Relaxed surfaces of In3Mg2Na3 (R-3m)

Miller indices refer to the conventional cell with roughly a = 5.2 Å, c = 50.6 Å. A slab's termination, or an adsorbate's site, needn't be the most stable one. Unless it was free, the lattice is the bulk crystal's, which may come from another functional.

A (0001) slab (6 In, 4 Mg and 6 Na atoms), relaxed in r2SCAN+rVV10:
16
Lattice="5.0992 0 0 -2.5496 4.4161 0 0 0 30.8949" pbc="T T F"
Na 0 0 7.273
In 0 2.944 8.773
In 2.55 1.472 9.455
Na 0 0 10.539
Mg 0 2.944 11.852
Mg 2.55 1.472 12.665
In 0 0 13.654
Na 0 2.944 14.972
Na 2.55 1.472 15.923
In 0 0 17.24
Mg 0 2.944 18.229
Mg 2.55 1.472 19.043
Na 0 0 20.356
In 0 2.944 21.44
In 2.55 1.472 22.122
Na 0 0 23.622

A (11-23) slab (30 In, 20 Mg and 30 Na atoms), relaxed in r2SCAN+rVV10 with the first 30 atoms held:
80
Lattice="8.8321 0 0 -1.472 17.1863 0 0 0 27.2904" pbc="T T F"
In 5.888 9.341 11.378
Mg 0 10.337 11.527
Mg 2.944 11.211 11.658
Na 5.888 12.425 11.84
In 0 13.352 11.98
In 2.944 14.356 12.13
Na 5.888 15.596 12.316
Na 0 16.507 12.453
In 4.416 0.561 12.639
In 7.36 1.564 12.789
Na 1.472 2.492 12.929
Mg 4.416 3.706 13.111
Mg 7.36 4.58 13.242
In 1.472 5.576 13.391
Na 4.416 6.784 13.572
Na 7.36 7.755 13.718
In 1.472 8.962 13.899
Mg 4.416 9.959 14.049
Mg 7.36 10.833 14.18
Na 1.472 12.047 14.362
In 4.416 12.974 14.501
In 7.36 13.978 14.652
Na 1.472 15.218 14.838
Na 4.416 16.129 14.974
In 0 0.183 15.16
In 2.944 1.186 15.311
Na 5.888 2.114 15.45
Mg 0 3.327 15.632
Mg 2.944 4.202 15.763
In 5.888 5.198 15.913
Na 1.477 3.63 7.172
Na 1.478 0.028 7.364
In 4.307 1.59 7.588
Na 5.154 16.474 7.724
In 7.241 2.513 7.789
Na 4.337 7.679 8.082
Mg 4.574 4.426 8.241
Mg 7.511 5.451 8.201
Na 7.601 8.843 8.241
In 1.428 6.609 8.483
Na 1.623 12.956 8.81
In 1.666 9.684 9.018
Mg 4.452 10.882 9.068
Mg 7.348 11.981 9.198
In 4.642 13.849 9.491
In -1.264 14.938 9.595
Na 2.284 16.239 9.702
In 8.677 0.813 10.058
In 2.702 2.023 10.149
Na 5.736 2.453 10.437
Mg -0.079 3.846 10.445
Mg 2.807 4.965 10.715
In 5.815 5.851 10.78
Na -0.132 7.133 11.056
Na 3.014 8.058 11.213
Na -0.07 6.481 16.078
Na 3.076 7.405 16.234
In 5.961 8.688 16.51
Mg 0.137 9.574 16.575
Mg 3.023 10.692 16.845
Na 6.04 12.085 16.853
In 0.242 12.515 17.142
In 3.099 13.725 17.233
Na -0.812 15.486 17.589
In 2.736 16.787 17.695
In 7.134 0.689 17.799
Mg 4.428 2.558 18.092
Mg 7.325 3.657 18.223
In 1.278 4.855 18.272
Na 1.321 1.583 18.48
In 1.516 7.93 18.808
Na 4.175 5.695 19.049
Mg 7.203 10.113 19.049
Mg 4.265 9.087 19.089
Na 7.439 6.86 19.208
In 4.535 12.026 19.501
Na 5.15 15.251 19.566
In 7.469 12.949 19.702
Na 1.467 14.511 19.927
Na 1.467 10.908 20.118

A (0 1 -1 11) slab (24 In, 16 Mg and 24 Na atoms), relaxed in r2SCAN+rVV10 with the first 26 atoms held:
64
Lattice="5.0992 0 0 2.5496 23.4746 0 0 0 28.445" pbc="T T F"
Na 2.55 0.803 11.773
Na 2.55 13.737 11.897
In 5.099 3.393 12.208
Mg 5.099 16.366 12.368
Na 2.55 5.822 12.489
Na 2.55 18.91 12.759
Mg 5.099 8.367 12.88
In 5.099 21.339 13.04
Na 2.55 10.995 13.351
Na 5.099 0.455 13.474
In 5.099 13.606 13.805
In 2.55 3.113 13.974
Mg 2.55 15.991 14.044
Mg 5.099 5.696 14.401
In 5.099 18.574 14.471
In 2.55 8.081 14.64
Na 2.55 21.232 14.971
Na 5.099 10.691 15.094
In 2.55 0.347 15.405
Mg 2.55 13.32 15.565
Na 5.099 2.776 15.686
Na 5.099 15.864 15.956
Mg 2.55 5.32 16.077
In 2.55 18.293 16.237
Na 5.099 7.949 16.548
Na 5.099 20.883 16.672
Na 5.099 7.569 6.883
In 2.55 9.176 8.018
Na 2.55 0.586 8.132
Na 5.099 4.069 8.154
Na 5.099 17.442 8.36
In 2.55 6.29 8.803
In 5.099 21.198 9.337
Mg 2.55 19.504 9.433
Mg 5.099 9.411 9.534
Na 5.099 14.161 9.688
Mg 2.55 11.314 9.911
In 5.099 1.381 9.951
Na 2.55 3.525 10.201
In 2.55 16.697 10.548
In 5.099 6.24 10.662
Mg 2.55 8.451 11.028
Mg 5.099 18.888 11.084
In 2.55 22.011 11.08
In 5.099 11.485 11.592
In 2.55 10.201 16.853
Mg 2.55 2.798 17.361
Mg 5.099 13.235 17.417
In 2.55 23.15 17.365
In 2.55 15.446 17.783
In 5.099 4.989 17.897
Na 5.099 18.161 18.244
Mg 5.099 10.372 18.534
In 2.55 20.305 18.494
Na 2.55 7.525 18.757
Mg 2.55 12.275 18.911
Mg 5.099 2.183 19.012
In 2.55 0.489 19.108
In 5.099 15.397 19.642
Na 2.55 4.244 20.084
Na 2.55 17.618 20.291
Na 5.099 21.101 20.313
In 5.099 12.51 20.427
Na 2.55 14.117 21.562

A (10-14) slab (18 In, 12 Mg and 18 Na atoms), relaxed in r2SCAN+rVV10 with the first 16 atoms held:
48
Lattice="5.0992 0 0 0 17.9872 0 0 0 26.3699" pbc="T T F"
Mg 2.55 3.179 11.583
Na 0 7.53 11.633
Na 2.55 12.113 11.604
Na 0 16.495 11.643
In 2.55 0.175 12.624
In 2.55 9.166 12.625
Mg 0 4.497 12.684
In 0 13.481 12.687
In 0 1.615 13.682
In 2.55 5.93 13.745
Mg 0 10.599 13.686
In 2.55 14.921 13.746
Na 0 7.566 14.737
Na 0 16.588 14.727
Na 2.55 2.983 14.766
Mg 2.55 11.917 14.787
Na 2.55 6.226 7.088
Na 0 10.521 7.062
Na 2.55 14.931 7.094
Mg 0 1.332 7.551
In 0 16.488 8.448
Mg 2.55 2.98 8.538
In 0 7.579 8.528
In 2.55 11.972 8.497
In 0 4.497 9.243
Mg 2.55 9.082 9.236
In 2.55 0.059 9.261
In 0 13.442 9.356
Na 2.55 6.083 10.397
Mg 0 10.481 10.41
Na 2.55 15.073 10.42
Na 0 1.525 10.604
Na 0 13.571 15.766
Na 2.55 0.023 15.95
Mg 0 4.615 15.96
Na 2.55 9.013 15.973
In 0 1.654 17.014
Mg 2.55 6.014 17.134
In 0 10.599 17.127
In 2.55 15.037 17.109
In 0 7.517 17.842
Mg 2.55 12.116 17.832
In 2.55 3.124 17.873
In 0 16.595 17.922
Mg 0 13.764 18.819
Na 2.55 0.165 19.275
Na 0 4.575 19.308
Na 2.55 8.87 19.282

A (11-26) slab (30 In, 20 Mg and 30 Na atoms), relaxed in r2SCAN+rVV10 with the first 32 atoms held:
80
Lattice="8.8321 0 0 2.944 17.7446 0 0 0 26.7656" pbc="T T F"
Mg 4.416 2.49 11.126
Na 5.888 11.301 11.108
Mg 7.36 3.337 11.38
In 8.832 12.2 11.377
In 1.472 4.302 11.67
In 2.944 13.172 11.669
Na 4.416 5.471 12.021
Na 5.888 14.373 12.029
Na 7.36 6.412 12.303
Na 8.832 15.255 12.294
In 1.472 7.581 12.654
In 2.944 16.456 12.655
Mg 4.416 8.546 12.943
In 5.888 17.428 12.946
Na 5.888 0.582 13.216
Mg 7.36 9.393 13.197
Mg 8.832 1.757 13.568
Na 10.304 10.569 13.55
Mg 2.944 2.604 13.822
In 4.416 11.467 13.82
In 5.888 3.569 14.112
In 7.36 12.439 14.111
Na 8.832 4.739 14.463
Na 10.304 13.64 14.471
Na 2.944 5.679 14.745
Na 4.416 14.522 14.736
In 5.888 6.849 15.096
In 7.36 15.724 15.097
Mg 8.832 7.814 15.385
In 10.304 16.695 15.388
Mg 2.944 8.661 15.639
Na 4.416 17.594 15.658
Na 5.541 16.039 7.203
Na 7.425 7.966 7.362
Na 3.678 7.164 7.646
Na 9.388 16.373 7.726
Na 5.939 2.312 7.82
In 8.86 0.645 7.861
In 10.19 9.607 7.983
In 2.866 1.387 8.205
Mg 4.333 10.394 8.171
Mg 7.54 11.3 8.363
Na 10.605 12.762 8.496
Mg 8.992 3.46 8.767
In 4.92 13.165 8.802
Mg 3.23 4.2 9.007
In 6.148 5.247 9.272
In 7.628 14.203 9.286
Na 9.553 6.513 9.502
Na 3.59 15.818 9.725
In 5.77 8.244 10.134
In 7.234 17.191 10.155
In 7.239 0.438 10.478
Mg 2.841 9.235 10.523
Mg 8.636 9.326 10.514
Na 1.391 1.225 10.838
Na 5.969 9.925 15.928
Mg 4.519 1.916 16.242
Mg 7.557 1.825 16.251
In 8.954 10.712 16.288
In 1.59 2.906 16.631
In 3.07 11.704 16.611
Na 6.715 13.077 17.041
Na 6.639 4.638 17.264
In 1.212 5.903 17.493
In 2.677 14.692 17.48
Mg 4.13 6.95 17.758
Mg 7.201 7.69 17.999
In 5.384 15.73 17.963
Na 8.531 16.133 18.27
Mg 11.596 17.595 18.403
Mg 3.027 0.756 18.595
In 4.494 9.764 18.56
In 6.003 1.543 18.783
Na 10.254 8.838 18.946
In 7.332 10.505 18.905
Na 9.749 12.522 19.04
Na 3.682 3.986 19.12
Na 8.767 3.185 19.404
Na 4.763 12.856 19.563

A (12-35) slab (42 In, 28 Mg and 42 Na atoms), relaxed in r2SCAN+rVV10 with the first 42 atoms held:
112
Lattice="13.4913 0 0 -0.9637 17.2223 0 0 0 26.2638" pbc="T T F"
Na 1.927 7.972 11.015
Na 9.637 15.599 11.136
In 4.818 5.708 11.208
In 12.528 13.271 11.318
Mg 7.709 3.752 11.452
Mg 1.927 11.044 11.518
In 10.6 1.525 11.651
In 4.818 9.087 11.761
Na 12.528 16.419 11.834
Na 7.709 6.824 11.955
In 1.927 14.182 12.031
Mg 10.6 4.534 12.144
Na 4.818 12.165 12.265
Na 0 2.361 12.352
Mg 7.709 9.992 12.473
In 2.891 0.344 12.585
Na 10.6 7.703 12.662
Na 4.818 15.33 12.783
In 0 5.439 12.855
In 7.709 13.001 12.966
Mg 2.891 3.482 13.099
Mg 10.6 10.774 13.165
In 5.782 1.256 13.298
In 0 8.818 13.408
Na 7.709 16.149 13.481
Na 2.891 6.554 13.602
In 10.6 13.913 13.679
Mg 5.782 4.265 13.791
Na 0 11.896 13.912
Na 8.673 2.091 13.999
Mg 2.891 9.722 14.12
In 11.564 0.074 14.232
Na 5.782 7.433 14.309
Na 0 15.06 14.43
In 8.673 5.169 14.503
In 2.891 12.731 14.613
Mg 11.564 3.213 14.746
Mg 5.782 10.505 14.812
In 0.964 0.986 14.945
In 8.673 8.548 15.056
Na 2.891 15.879 15.128
Na 11.564 6.284 15.249
Na 0.905 2.923 7.122
Na 11.527 7.112 7.211
Na 10.351 16.434 7.399
In 3.771 1.291 7.656
Na 6.022 16.189 7.657
Mg 9.039 11.161 7.819
Mg 11.928 10.49 7.924
In 1.057 6.126 8.124
Na 3.906 7.428 8.096
In 8.496 14.056 8.162
Mg 3.822 4.212 8.292
In 1.012 9.145 8.345
In 6.479 2.165 8.436
Na 1.04 12.47 8.389
In 11.399 13.432 8.417
Na 9.593 2.715 8.622
Na 0.391 16.009 8.596
Mg 6.25 12.179 8.665
Mg 6.816 5.106 8.894
Na 6.88 8.725 9.183
Mg 3.735 10.498 9.206
In 12.53 1.322 9.369
Mg 12.365 4.304 9.471
In 9.626 5.965 9.621
In 3.767 13.529 9.684
In 9.866 9.103 9.94
In 1.943 1.702 10.042
Na 3.644 16.622 10.048
Na 12.526 7.233 10.329
In 6.652 14.563 10.498
Mg 1.845 4.714 10.578
Na 9.489 12.25 10.643
In 7.697 0.586 10.834
Na 4.758 2.596 10.833
Mg 12.569 10.302 10.858
Mg 0.922 3.955 15.405
Na 8.734 11.661 15.431
In 5.795 13.67 15.429
Na 4.003 2.007 15.621
Mg 11.646 9.543 15.685
In 5.876 16.916 15.766
Na 0.965 7.023 15.935
In 11.548 12.554 16.222
Na 8.883 14.857 16.216
In 3.625 5.154 16.324
In 9.725 0.728 16.579
In 3.866 8.291 16.643
Mg 1.126 9.953 16.793
In 0.961 12.935 16.895
Mg 9.756 3.758 17.058
Na 6.611 5.532 17.081
Mg 6.675 9.151 17.37
Mg 7.242 2.077 17.599
Na 3.899 11.541 17.642
Na 12.136 15.469 17.668
In 2.092 0.824 17.847
In 7.012 12.091 17.828
Na 12.451 1.786 17.875
In 12.48 5.111 17.918
Mg 9.669 10.045 17.972
In 4.996 0.2 18.102
In 12.435 8.13 18.14
Na 9.585 6.829 18.168
Mg 1.563 3.766 18.34
Mg 4.453 3.096 18.445
In 9.72 12.965 18.607
Na 6.506 15.29 18.606
Na 2.176 15.045 18.865
Na 1.965 7.145 19.053
Na 12.587 11.333 19.142

A (21-34) slab (42 In, 28 Mg and 42 Na atoms), relaxed in r2SCAN+rVV10 with the first 40 atoms held:
112
Lattice="13.4913 0 0 -1.9273 17.1412 0 0 0 26.0208" pbc="T T F"
In 0 1.7 11.133
In 5.782 10.268 11.133
Mg 2.891 5.802 11.157
In 8.673 14.363 11.158
In 2.891 2.779 11.553
In 5.782 6.873 11.578
Mg 8.673 11.339 11.554
In 11.564 15.441 11.578
Na 5.782 3.781 11.983
Na 8.673 8.156 11.971
Mg 11.564 12.288 11.991
Na 0.964 16.757 11.967
Na 5.782 0.601 12.399
Mg 8.673 5.07 12.375
Na 11.564 9.202 12.395
Na 0.964 13.577 12.383
In 8.673 1.917 12.788
Mg 11.564 6.019 12.812
In 0.964 10.485 12.788
In 3.855 14.579 12.813
In 11.564 2.995 13.208
In 0.964 7.09 13.233
Mg 3.855 11.556 13.209
In 6.746 15.658 13.233
Na 0.964 3.997 13.638
Na 3.855 8.373 13.626
Mg 6.746 12.505 13.646
Na 9.637 16.973 13.622
Mg 3.855 5.286 14.03
Na 9.637 13.794 14.038
Na 0.964 0.818 14.054
Na 6.746 9.418 14.05
In 3.855 2.134 14.443
In 9.637 10.701 14.443
Mg 6.746 6.235 14.467
In -0.964 14.796 14.468
In 6.746 3.212 14.863
In 9.637 7.307 14.888
Mg -0.964 11.773 14.864
In 1.927 15.875 14.888
Na 10.006 16.639 6.71
Na 1.871 12.806 7.166
Na 4.621 17.025 7.196
Na 12.35 8.736 7.288
Mg 9.683 4.13 7.631
In 9.514 1.146 7.938
Na 1.886 3.237 7.857
In 4.881 13.839 7.945
Mg 12.547 5.274 7.954
In 2.004 9.497 7.969
In 12.343 2.297 8.231
Na 4.738 7.54 8.214
In 7.655 15.083 8.24
Mg 4.686 10.9 8.297
In 1.827 6.434 8.392
Na 10.652 13.36 8.616
Na 7.886 8.838 8.705
Mg 7.575 12.097 8.685
Na -0.383 17.11 8.779
Mg 4.674 4.374 9.084
In 4.567 1.371 9.411
In 7.385 2.629 9.428
Mg 7.609 5.587 9.522
In 10.555 10.162 9.592
In 0.037 14.115 9.556
In 10.464 6.69 9.657
Mg -0.056 11.134 9.681
In 2.825 15.34 9.741
Na -0.12 7.912 10.295
Mg 2.805 12.235 10.285
Na 5.773 16.665 10.271
Na 10.46 3.445 10.444
Na 10.941 0.166 10.472
Mg 0.099 4.677 10.678
Na 2.957 8.978 10.802
Na 5.753 13.427 10.825
Na 9.665 4.148 15.196
Na 12.462 8.596 15.219
Mg 1.828 12.897 15.343
Na 6.405 0.268 15.548
Na 4.958 14.13 15.577
Na 9.645 0.91 15.75
Mg 12.614 5.34 15.736
Na 2.048 9.663 15.726
In 12.593 2.235 16.28
Mg 1.983 6.441 16.339
In 4.864 7.412 16.429
In 4.954 10.885 16.364
In 1.89 3.46 16.465
Mg 7.81 11.987 16.499
In 8.033 14.946 16.593
In 10.852 16.204 16.61
Mg 10.744 13.201 16.937
Na 2.31 0.465 17.242
Mg 7.844 5.478 17.336
Na 7.532 8.736 17.315
Na 4.767 4.214 17.405
In 0.1 11.141 17.629
Mg 10.733 6.674 17.724
In 7.763 2.491 17.781
Na 10.68 10.034 17.806
In 3.076 15.277 17.789
In 10.538 3.736 18.076
In -0.076 8.078 18.052
Mg 2.871 12.301 18.067
In 5.905 16.429 18.083
Na 0.042 14.338 18.164
Mg 5.736 13.445 18.39
Na 3.068 8.839 18.733
Na 10.798 0.55 18.825
Na 0.056 4.768 18.855
Na 5.413 0.936 19.311

A (1 0 -1 10) slab (24 In, 16 Mg and 24 Na atoms), relaxed in r2SCAN+rVV10 with the first 24 atoms held:
64
Lattice="5.0992 0 0 0 22.4845 0 0 0 27.9049" pbc="T T F"
In 2.55 6.733 11.737
In 0 17.977 11.735
Na 0 8.644 12.029
Na 2.55 19.864 12.048
Na 2.55 10.304 12.538
Na 0 21.57 12.518
In 2.55 0.972 12.832
In 0 12.216 12.83
Mg 0 2.697 13.285
In 2.55 13.947 13.278
Mg 2.55 4.329 13.819
Na 0 15.619 13.777
Na 0 6.221 14.128
Mg 2.55 17.511 14.086
In 2.55 7.893 14.627
Mg 0 19.143 14.62
In 0 9.624 15.075
In 2.55 20.868 15.073
Na 0 0.27 15.386
Na 2.55 11.536 15.367
Na 2.55 1.976 15.857
Na 0 13.196 15.876
In 0 3.863 16.17
In 2.55 15.107 16.168
Na 0 0.108 7.306
Na 2.55 5.223 7.454
Mg 2.55 11.523 7.855
In 2.55 1.996 8.12
Mg 0 13.363 8.097
Na 2.55 18.992 8.405
In 2.55 14.859 8.516
Na 0 16.86 8.468
In 0 3.666 8.553
Na 0 7.183 8.947
In 2.55 9.018 9.529
In 0 10.776 9.668
In 0 20.339 9.678
Mg 2.55 22.055 9.804
Mg 0 1.314 10.401
Na 2.55 12.592 10.62
Na 2.55 3.461 10.763
Mg 0 14.632 10.815
Mg 2.55 16.339 11.218
In 0 5.042 11.361
In 0 16.798 16.544
Mg 2.55 5.501 16.687
Mg 0 7.209 17.09
Na 2.55 18.379 17.142
Na 2.55 9.248 17.285
Mg 0 20.526 17.503
Mg 2.55 22.27 18.1
In 0 1.501 18.227
In 0 11.064 18.237
In 2.55 12.822 18.376
Na 0 14.657 18.958
Na 0 4.98 19.437
In 2.55 6.981 19.389
In 0 18.174 19.351
Na 2.55 2.848 19.5
Mg 0 8.477 19.808
In 2.55 19.844 19.785
Mg 2.55 10.317 20.05
Na 2.55 16.617 20.451
Na 0 21.732 20.599

A (21-31) slab (42 In, 28 Mg and 42 Na atoms), relaxed in r2SCAN+rVV10 with the first 42 atoms held:
112
Lattice="13.4913 0 0 2.891 17.0052 0 0 0 26.3932" pbc="T T F"
Mg 3.855 5.001 11.053
In 3.855 1.823 11.157
In 6.746 15.401 11.269
Mg 6.746 12.223 11.373
Na 6.746 9.111 11.475
Mg 6.746 5.903 11.58
In 6.746 2.855 11.68
Na 9.637 16.672 11.784
Na 9.637 13.468 11.889
In 9.637 10.35 11.991
In 9.637 6.928 12.103
Na 9.637 3.811 12.205
Na 9.637 0.606 12.31
In 12.528 14.423 12.415
Mg 12.528 11.375 12.514
Na 12.528 8.167 12.619
Mg 12.528 5.056 12.721
In 12.528 1.878 12.825
In 15.419 15.455 12.938
Mg 15.419 12.277 13.042
Na 1.927 9.166 13.143
Mg 1.927 5.958 13.248
In 1.927 2.91 13.348
Na 4.818 16.727 13.453
Na 4.818 13.522 13.557
In 4.818 10.405 13.66
In 4.818 6.983 13.772
Na 4.818 3.865 13.874
Na 4.818 0.661 13.979
In 7.709 14.478 14.083
Mg 7.709 11.43 14.183
Na 7.709 8.221 14.288
Mg 7.709 5.11 14.39
In 7.709 1.932 14.494
In 10.6 15.51 14.606
Mg 10.6 12.332 14.71
Na 10.6 9.221 14.812
Mg 10.6 6.012 14.917
In 10.6 2.965 15.016
Na 13.491 16.782 15.121
Na 13.491 13.577 15.226
In 13.491 10.459 15.328
Na 10.556 0.524 7.342
Na 13.422 7.74 7.413
In 13.481 14.229 7.536
Na 3.126 9.238 7.66
Na 6.139 12.989 7.69
Mg 13.573 4.401 7.815
Mg 13.614 11.3 7.751
In 13.607 1.513 7.924
Mg 2.852 12.63 8.042
Na 5.808 3.801 8.242
In 16.026 15.598 8.213
Na 5.679 16.426 8.223
Mg 2.881 5.722 8.289
In 2.83 2.696 8.414
Na 5.883 0.468 8.553
Na 8.633 7.978 8.604
In 5.929 10.037 8.768
In 5.678 6.907 8.883
In 8.641 14.361 9.111
Mg 8.649 11.327 9.233
Mg 11.368 12.762 9.281
Mg 8.666 4.807 9.386
In 8.583 1.823 9.511
In 11.611 15.71 9.532
Na 11.552 9.376 9.708
In 11.475 2.75 9.82
Mg 11.564 5.852 9.88
In 14.552 10.21 10.32
In 14.418 6.866 10.408
Na 14.449 13.571 10.354
Na 0.911 3.672 10.646
In 4.001 14.291 10.599
Na 0.718 0.399 10.714
Mg 3.888 11.308 10.716
Na 3.751 8.164 10.902
Na 13.574 4.103 15.549
In 13.56 7.246 15.508
In 2.885 14.712 15.7
Na 3.151 8.587 15.823
Mg 2.859 11.705 15.781
Na 13.491 0.849 16.147
Mg 3.052 5.421 16.108
In 3.057 2.308 16.181
In 5.811 14.983 16.314
In 5.957 3.139 16.65
Mg 5.776 11.438 16.608
Mg 5.924 6.263 16.754
In 8.626 10.395 16.875
Na 8.73 16.881 16.95
In 8.786 7.397 17.028
In 11.531 14.629 17.371
Mg 11.445 11.558 17.463
Na 8.48 13.472 17.463
Na 9.179 0.943 17.731
Mg 11.515 6.385 17.756
In 11.695 3.315 17.882
Na 8.658 4.403 17.89
In 14.42 15.244 17.929
Mg 14.387 12.25 18.116
Mg 14.452 5.835 18.34
In 1.097 2.925 18.375
Na 13.955 9.032 18.372
In 3.436 10.377 18.411
Na 2.626 0.16 18.595
In 3.508 7.408 18.574
Na 3.889 13.634 18.661
Na 6.376 8.917 18.829
Na 4.026 4.187 19.08
Na 10.253 9.075 19.332
Na 12.493 0.731 19.643

A (01-15) slab (18 In, 12 Mg and 18 Na atoms), relaxed in r2SCAN+rVV10 with the first 18 atoms held:
48
Lattice="5.0992 0 0 2.5496 18.5213 0 0 0 26.7643" pbc="T T F"
Na 2.55 9.307 11.249
Na 2.55 17.207 11.462
Mg 5.099 6.784 11.761
In 5.099 14.83 12.037
Na 2.55 4.154 12.226
Na 2.55 12.249 12.524
In 5.099 1.548 12.702
In 5.099 9.582 12.973
Mg 5.099 17.748 13.301
Mg 2.55 7.01 13.463
In 2.55 15.176 13.791
In 5.099 4.69 14.062
Na 5.099 12.509 14.241
Na 2.55 2.083 14.538
In 2.55 9.928 14.727
Mg 2.55 17.975 15.003
Na 5.099 7.552 15.302
Na 5.099 15.452 15.515
Na 2.551 0.417 7.036
Na 5.095 11.305 7.141
Na 5.099 5.762 7.799
Mg 2.554 8.581 7.895
Mg 5.101 2.133 8.222
In 2.551 17.729 8.495
In 2.551 3.545 8.707
In 2.545 11.298 8.97
Na 2.551 14.424 9.383
Mg 5.101 8.876 9.479
In 5.101 16.744 9.673
In 2.551 6.375 9.932
Na 5.1 3.898 10.62
In 5.097 11.792 10.617
Mg 2.553 1.156 10.675
Na 5.098 2.339 16.144
Mg 2.547 5.081 16.09
In 2.552 12.967 16.147
In 5.098 18.384 16.833
In 2.548 8.014 17.091
Mg 2.547 15.883 17.285
Na 5.098 10.335 17.381
In 5.104 13.46 17.794
In 2.548 2.692 18.057
In 5.098 7.029 18.269
Mg 5.098 4.104 18.542
Mg 5.095 16.178 18.869
Na 5.099 0.475 18.965
Na 2.553 13.453 19.623
Na 2.548 5.82 19.728

A (11-20) slab (24 In, 16 Mg and 24 Na atoms), relaxed in r2SCAN+rVV10 with the first 32 atoms held:
64
Lattice="8.8321 0 0 2.944 16.9961 0 0 0 22.4688" pbc="T T F"
Na 1.472 0.461 9.96
In 4.416 1.715 9.96
In 7.36 2.729 9.96
Na 1.472 3.667 9.96
Mg 4.416 4.894 9.96
Mg 7.36 5.779 9.96
In 1.472 6.786 9.96
Na 4.416 8.007 9.96
Na 7.36 8.989 9.96
In 10.304 10.21 9.96
Mg 4.416 11.217 9.96
Mg 7.36 12.102 9.96
Na 10.304 13.329 9.96
In 4.416 14.267 9.96
In 7.36 15.282 9.96
Na 10.304 16.536 9.96
Na 5.888 0.461 12.509
In 8.832 1.715 12.509
In 2.944 2.729 12.509
Na 5.888 3.667 12.509
Mg 8.832 4.894 12.509
Mg 2.944 5.779 12.509
In 5.888 6.786 12.509
Na 8.832 8.007 12.509
Na 2.944 8.989 12.509
In 5.888 10.21 12.509
Mg 8.832 11.217 12.509
Mg 2.944 12.102 12.509
Na 5.888 13.329 12.509
In 8.832 14.267 12.509
In 2.944 15.282 12.509
Na 5.888 16.536 12.509
Na 5.854 3.788 6.842
Na 5.922 13.208 6.842
Na 6.016 0.409 7.017
Na 8.692 7.905 7.011
Na 3.084 9.092 7.011
Na 5.76 16.587 7.017
In 2.918 2.736 7.449
Mg 8.945 4.652 7.388
Mg 3 5.732 7.429
Mg 8.776 11.264 7.429
Mg 2.831 12.344 7.388
In 8.858 14.26 7.449
In 8.876 1.662 7.453
In 5.798 6.888 7.538
In 5.978 10.108 7.538
In 2.9 15.334 7.453
In 1.382 6.888 14.931
In 10.394 10.108 14.931
In 4.46 1.662 15.016
In 7.334 2.736 15.02
Mg 7.416 5.732 15.04
Mg 4.36 11.264 15.04
In 4.442 14.26 15.02
In 7.316 15.334 15.016
Mg 4.529 4.652 15.08
Mg 7.247 12.344 15.08
Na 1.6 0.409 15.452
Na 4.276 7.905 15.458
Na 7.5 9.092 15.458
Na 10.177 16.587 15.452
Na 1.438 3.788 15.627
Na 10.338 13.208 15.627

A (11-23) slab (30 In, 20 Mg and 30 Na atoms), relaxed in r2SCAN+rVV10 with the first 30 atoms held:
80
Lattice="8.8321 0 0 -1.472 17.1863 0 0 0 27.2814" pbc="T T F"
In 0 0.183 11.374
In 2.944 1.186 11.524
Na 5.888 2.114 11.663
Mg 0 3.327 11.845
Mg 2.944 4.202 11.977
In 5.888 5.198 12.126
Na 0 6.406 12.307
Na 2.944 7.376 12.453
In 5.888 8.584 12.634
Mg 0 9.58 12.783
Mg 2.944 10.455 12.915
Na 5.888 11.669 13.097
In 0 12.596 13.236
In 2.944 13.599 13.386
Na 5.888 14.84 13.572
Na 0 15.751 13.709
In 2.944 16.991 13.895
In 7.36 0.808 14.046
Na 1.472 1.735 14.185
Mg 4.416 2.949 14.367
Mg 7.36 3.824 14.498
In 1.472 4.82 14.647
Na 4.416 6.027 14.829
Na 7.36 6.998 14.974
In 1.472 8.206 15.155
Mg 4.416 9.202 15.305
Mg 7.36 10.077 15.436
Na 1.472 11.29 15.618
In 4.416 12.218 15.757
In 7.36 13.221 15.908
Na 4.919 16.724 6.81
Na 2.964 8.181 7.156
Na 8.048 7.245 7.556
In 5.732 9.719 7.691
Mg -0.185 10.602 7.802
Na 6.037 12.982 7.812
Mg 2.994 11.531 7.983
In 0.372 13.44 8.182
In 3.022 14.648 8.266
Na -0.327 16.506 8.401
Na 1.446 2.705 8.541
In 4.275 0.669 8.895
In 7.291 1.637 9.008
Mg 4.527 3.65 9.288
Mg 7.517 4.604 9.512
In 1.614 5.688 9.588
Na 4.836 6.882 9.589
In 1.445 8.765 9.942
Mg 7.3 9.253 10.169
Mg 4.323 10.011 10.297
Na 1.231 11.825 10.622
In 4.271 13.023 10.675
Na 4.669 16.1 10.735
In 7.373 13.911 10.762
Na 1.493 15.228 10.981
Na 4.395 15.362 16.301
Na 1.219 14.49 16.546
In 7.347 16.679 16.52
In 3.089 0.381 16.606
Na 6.129 1.579 16.66
Mg 3.037 3.392 16.984
Mg 0.06 4.151 17.112
In 5.915 4.639 17.339
Na 2.524 6.522 17.693
In 5.746 7.715 17.693
Mg -0.157 8.799 17.77
Mg 2.833 9.754 17.993
In 0.069 11.767 18.273
In 3.085 12.735 18.387
Na 5.914 10.698 18.74
Na 6.215 14.084 18.88
In 2.866 15.942 19.015
In 5.517 17.15 19.099
Mg 4.366 1.872 19.299
Na 1.323 0.422 19.47
Mg 7.545 2.802 19.48
In 1.628 3.685 19.59
Na 8.144 6.159 19.725
Na 4.396 5.223 20.125
Na 0.969 13.866 20.471
